Relaxed surfaces of BeGeAs2 (Pna21)

Miller indices refer to the conventional cell with roughly a = 6.6 Å, b = 7.6 Å, c = 6.3 Å. A slab's termination, or an adsorbate's site, needn't be the most stable one. Unless it was free, the lattice is the bulk crystal's, which may come from another functional.

A (010) slab (16 As, 8 Be and 8 Ge atoms), relaxed in r2SCAN:
32
Lattice="6.3012 0 0 0 6.6015 0 0 0 27.4244" pbc="T T F"
As 2.406 3.884 6.918
As 5.443 6.233 6.874
Ge 0.13 4.245 7.5
Be 3.392 5.802 7.47
As 2.245 0.497 8.836
Be 6.273 0.486 8.86
Ge 3.122 2.769 8.95
As 5.562 2.634 9.048
As 5.578 5.979 10.724
Be 6.28 3.834 10.873
Ge 3.132 6.039 10.857
As 2.244 3.778 10.984
As 5.397 2.784 12.658
Ge 6.283 0.52 12.752
Be 3.132 2.725 12.765
As 2.426 0.596 12.87
As 2.426 3.896 14.555
Ge 6.283 3.821 14.673
Be 3.132 6.026 14.659
As 5.397 6.085 14.766
As 2.244 0.477 16.441
Be 6.28 0.533 16.552
Ge 3.132 2.738 16.567
As 5.578 2.679 16.701
As 5.562 5.935 18.376
Ge 3.122 6.069 18.475
As 2.245 3.798 18.588
Be 6.273 3.787 18.565
Ge 0.13 0.944 19.925
Be 3.392 2.501 19.954
As 2.406 0.583 20.507
As 5.443 2.932 20.55

A (010) slab (16 As, 8 Be and 8 Ge atoms), relaxed in r2SCAN:
32
Lattice="6.3012 0 0 0 6.6015 0 0 0 27.4216" pbc="T T F"
As 5.402 2.828 6.885
As 2.454 0.465 6.956
Ge 0.243 0.827 7.484
Be 3.297 2.411 7.484
As 2.431 3.924 8.838
Ge 6.285 3.826 8.935
Be 3.092 6.076 8.888
As 5.36 6.076 9.051
As 2.246 0.485 10.737
Be 6.279 0.562 10.864
Ge 3.133 2.753 10.865
As 5.579 2.691 10.975
As 5.577 5.988 12.649
Be 6.281 3.858 12.763
Ge 3.132 6.056 12.753
As 2.245 3.794 12.87
As 5.396 2.807 14.551
Ge 6.282 0.545 14.669
Be 3.131 2.744 14.658
As 2.426 0.614 14.772
As 2.428 3.91 16.447
Ge 6.284 3.849 16.557
Be 3.128 6.04 16.557
As 5.397 6.116 16.685
As 2.209 0.526 18.371
Be 6.242 0.525 18.534
Ge 3.134 2.776 18.487
As 5.581 2.677 18.583
Be 0.147 4.19 19.938
Ge 3.393 5.775 19.938
As 2.251 3.773 20.537
As 5.605 6.136 20.466

A (100) slab (16 As, 8 Be and 8 Ge atoms), relaxed in r2SCAN:
32
Lattice="6.3012 0 0 0 7.603 0 0 0 25.0187" pbc="T T F"
As 5.518 4.641 6.766
As 5.601 1.044 6.928
Be 3.476 4.716 7.436
Ge 3.363 0.942 7.497
As 2.203 2.973 8.017
Ge 6.184 6.539 8.034
Be 6.186 2.951 8.073
As 2.366 6.505 8.154
As 5.58 2.756 10.244
Ge 3.136 2.864 10.33
Be 3.144 6.663 10.318
As 5.399 6.769 10.354
As 2.234 0.849 11.342
Be 6.274 0.954 11.4
Ge 6.261 4.772 11.411
As 2.41 4.879 11.479
As 5.56 1.077 13.54
Ge 3.111 0.971 13.608
Be 3.123 4.756 13.619
As 5.385 4.65 13.677
Be 6.295 2.862 14.701
As 2.249 2.967 14.664
Ge 6.286 6.666 14.688
As 2.43 6.557 14.775
As 5.516 2.704 16.865
Be 3.035 6.753 16.945
Ge 3.033 2.738 16.985
As 5.353 6.775 17.002
Ge 0.213 4.743 17.521
Be 0.326 0.915 17.582
As 2.45 4.846 18.091
As 2.367 0.84 18.253

A (120) slab (32 As, 16 Be and 16 Ge atoms), relaxed in r2SCAN:
64
Lattice="6.3012 0 0 0 15.2356 0 0 0 25.1283" pbc="T T F"
As 2.332 13.303 6.815
As 2.458 1.983 6.911
As 2.343 9.434 6.896
As 2.496 5.717 7.024
Ge 0.289 5.761 7.523
Be 0.287 9.512 7.51
Be 0.258 13.3 7.526
Ge 0.222 1.917 7.558
As 5.55 11.408 8.043
Be 3.026 3.825 8.118
Be 3.036 7.668 8.075
As 5.352 7.744 8.063
Ge 3.056 11.36 8.106
Ge 3.035 15.185 8.145
As 5.513 15.117 8.224
As 5.32 3.843 8.252
As 2.238 3.837 10.236
As 2.433 7.768 10.265
Be 6.283 0.017 10.411
Be 6.276 3.834 10.398
Ge 6.291 7.666 10.364
Ge 0.006 11.444 10.377
As 2.441 11.454 10.485
As 2.239 15.139 10.454
As 5.562 1.928 11.346
As 5.386 13.451 11.408
Ge 3.116 1.931 11.456
As 5.563 5.642 11.507
Ge 3.115 5.761 11.45
Be 3.117 9.548 11.454
Be 3.122 13.336 11.474
As 5.383 9.556 11.595
As 2.232 9.533 13.533
As 2.412 13.447 13.621
Ge 6.267 1.922 13.673
As 2.236 5.638 13.72
Be 6.272 5.753 13.654
Be 6.268 9.541 13.674
Ge 6.266 13.328 13.678
As 2.412 1.925 13.783
As 5.592 7.635 14.643
Be 3.125 0.019 14.73
Be 3.133 3.836 14.717
As 5.39 3.95 14.675
Ge 3.157 7.645 14.751
Ge 3.14 11.422 14.764
As 5.389 0.017 14.892
As 5.584 11.321 14.863
As 2.17 0.011 16.877
As 2.362 3.971 16.904
Be 6.176 0.029 17.01
Ge 6.186 3.904 16.983
Ge 6.207 7.729 17.022
As 2.399 7.681 17.086
As 2.201 11.345 17.065
Be 6.187 11.421 17.053
Ge 3.372 1.936 17.57
Be 3.409 5.789 17.602
Be 3.438 9.577 17.618
Ge 3.44 13.328 17.605
As 5.647 13.372 18.105
As 5.609 1.87 18.217
As 5.494 9.655 18.232
As 5.483 5.786 18.313

A (110) slab (24 As, 12 Be and 12 Ge atoms), relaxed in r2SCAN with the first 19 atoms held:
48
Lattice="6.3012 0 0 0 10.069 0 0 0 28.1305" pbc="T T F"
As 5.422 6.1 11.211
Be 0.005 1.835 11.935
As 2.271 1.709 11.952
Be 3.155 9.736 12.332
As 5.422 9.863 12.315
As 2.271 5.471 13.056
Be 0.005 5.437 13.179
As 5.604 3.317 13.472
Ge 3.16 3.273 13.586
Ge 0.009 9.03 14.417
As 2.453 9.149 14.39
Ge 3.16 6.87 14.834
As 5.604 6.751 14.861
Ge 0.009 2.557 15.666
As 2.453 2.514 15.78
Be 3.155 0.394 16.073
As 5.422 0.359 16.196
As 2.271 6.037 16.936
Be 0.005 6.163 16.919
As 2.249 7.491 6.871
As 5.451 5.369 7.174
Be 0.119 7.304 7.429
Be 3.358 5.821 7.697
As 2.309 1.183 7.953
Ge 3.059 9.013 8.531
As 5.556 9.054 8.484
Be 0.227 0.963 8.628
Ge 6.268 4.75 9.321
As 2.433 4.801 9.434
Ge 3.13 2.501 9.799
As 5.578 2.472 9.9
Ge 0.017 8.288 10.686
As 2.458 8.267 10.804
Be 3.158 6.146 11.084
Be 3.164 3.99 17.301
As 5.422 4.122 17.305
As 2.251 9.809 18.05
Be 0.012 9.817 18.176
As 5.557 7.709 18.442
Ge 3.115 7.607 18.581
As 2.432 3.346 19.374
Ge 6.285 3.251 19.419
Ge 3.264 1.107 19.801
As 5.659 0.983 19.957
Ge 0.166 6.5 20.262
Be 3.359 4.902 20.58
As 2.427 6.906 20.812
As 5.441 4.641 21.29

A (210) slab (32 As, 16 Be and 16 Ge atoms), relaxed in r2SCAN with the first 24 atoms held:
64
Lattice="6.3012 0 0 0 16.5772 0 0 0 25.6129" pbc="T T F"
As 5.604 12.962 10.647
Ge 3.16 12.886 10.743
As 2.271 15.142 10.899
Be 0.005 15.072 11.006
Be 3.155 2.85 11.491
As 5.422 2.976 11.513
As 2.271 4.911 11.742
Be 0.005 5.037 11.764
Be 3.155 9.392 12.249
As 5.422 9.322 12.356
Ge 0.009 11.578 12.512
As 2.453 11.502 12.607
As 5.604 15.819 13.005
Ge 3.16 15.941 13.015
Ge 0.009 1.549 13.267
As 2.453 1.671 13.277
As 5.604 5.988 13.675
Ge 3.16 5.912 13.771
As 2.271 8.168 13.926
Be 0.005 8.098 14.033
Be 3.155 12.453 14.519
As 5.422 12.579 14.541
As 2.271 14.514 14.77
Be 0.005 14.64 14.792
As 5.592 13.102 6.831
As 2.445 15.679 7.048
Ge 0.107 15.278 7.4
Ge 3.355 13.546 7.462
As 5.572 3.33 7.55
As 2.277 5.623 7.778
Ge 3.301 3.533 8.174
As 5.534 9.846 8.191
Be 0.184 5.191 8.371
As 2.219 11.843 8.693
Be 3.483 10.012 8.841
Be 6.221 11.918 8.756
Be 3.145 16.295 9.171
As 5.393 16.305 9.326
Ge 6.274 1.994 9.465
As 2.412 1.825 9.559
As 5.594 6.306 10.005
Ge 3.153 6.35 9.98
Ge 6.266 8.662 10.145
As 2.434 8.655 10.237
Be 3.113 2.366 15.349
As 5.406 2.379 15.376
As 2.427 4.511 15.628
Ge 6.261 4.662 15.631
As 5.579 8.82 16.045
Ge 3.111 8.842 16.145
As 2.435 11.192 16.246
Ge 6.295 11.124 16.305
Be 0.324 1.013 16.625
As 5.529 15.665 16.704
Ge 3.056 15.672 16.801
As 2.374 1.334 17.192
Be 3.265 5.857 17.177
Be 0.236 7.356 17.413
As 5.391 5.527 17.679
Be 3.347 12.333 17.863
As 2.32 7.636 18.032
Ge 0.187 13.959 18.024
As 5.43 11.892 18.483
As 2.434 14.188 18.655

A (110) slab (48 As, 24 Be and 24 Ge atoms), relaxed in r2SCAN:
96
Lattice="6.3012 0 0 0 20.1381 0 0 0 29.2516" pbc="T T F"
As 2.27 17.581 6.826
As 5.467 15.441 7.084
Be 0.169 17.366 7.381
Be 3.401 15.892 7.615
As 2.324 1.164 7.926
As 2.251 11.274 7.95
As 5.548 9.009 8.441
Ge 3.067 19.052 8.521
As 5.552 19.095 8.456
Be 0.252 0.907 8.596
Be 0.164 11.032 8.661
Ge 3.279 9.42 8.973
Ge 6.25 14.862 9.244
As 2.468 4.816 9.318
As 2.412 14.919 9.345
Ge 3.047 2.488 9.799
Ge 0.197 4.554 9.824
Ge 3.127 12.65 9.822
As 5.521 2.397 9.862
As 5.568 12.587 9.882
Ge 6.261 8.328 10.666
Ge 0.005 18.349 10.671
As 2.397 8.217 10.824
As 2.445 18.336 10.788
Be 3.106 6.085 11.075
Be 3.144 16.212 11.06
As 5.366 6.123 11.219
As 5.409 16.151 11.168
As 2.243 11.79 11.939
Be 6.281 11.933 11.923
As 2.246 1.684 11.96
Be 6.291 1.809 11.969
As 5.39 9.887 12.32
Be 3.131 19.78 12.345
As 5.396 19.915 12.31
Be 3.129 9.767 12.35
As 2.253 15.555 13.034
As 2.244 5.455 13.058
Be 6.286 15.522 13.139
Be 6.287 5.411 13.204
As 5.572 3.304 13.484
As 5.577 13.397 13.466
Ge 3.128 3.246 13.588
Ge 3.132 13.361 13.569
Ge 6.275 9.04 14.417
As 2.419 9.143 14.398
Ge 6.298 19.103 14.421
As 2.44 19.219 14.413
Ge 3.124 6.86 14.835
As 5.591 16.819 14.839
Ge 3.148 16.934 14.831
As 5.57 6.757 14.854
Ge 6.282 2.538 15.683
Ge 6.279 12.653 15.664
As 2.427 2.502 15.786
As 2.422 12.595 15.767
Be 3.136 10.488 16.047
Be 3.135 0.377 16.113
As 5.403 0.345 16.217
As 5.394 10.444 16.194
As 2.239 6.013 16.931
Be 6.279 6.133 16.901
As 2.245 16.123 16.942
Be 6.281 16.257 16.907
Be 3.131 3.966 17.328
As 5.393 4.11 17.313
Be 3.14 14.09 17.283
As 5.397 14.215 17.291
As 2.215 9.777 18.033
As 2.259 19.886 18.084
Be 6.256 9.815 18.177
Be 6.295 19.826 18.192
As 5.548 7.683 18.427
As 5.595 17.701 18.464
Ge 3.11 7.571 18.586
Ge 3.155 17.689 18.58
Ge 6.278 3.249 19.429
As 2.417 3.313 19.37
Ge 3.347 11.346 19.428
As 2.371 13.503 19.39
Ge 6.198 13.412 19.453
As 5.563 0.98 19.907
As 5.618 11.084 19.934
Ge 3.099 1.038 20.007
Ge 0.129 6.479 20.278
Be 3.315 4.867 20.59
Be 3.402 14.992 20.655
Ge 6.218 16.986 20.731
As 2.398 6.89 20.811
As 2.402 16.943 20.795
As 5.402 4.625 21.302
As 5.474 14.736 21.325
Be 0.251 0.007 21.636
Be 3.319 18.672 21.87
As 2.317 0.458 22.168
As 5.42 18.457 22.426
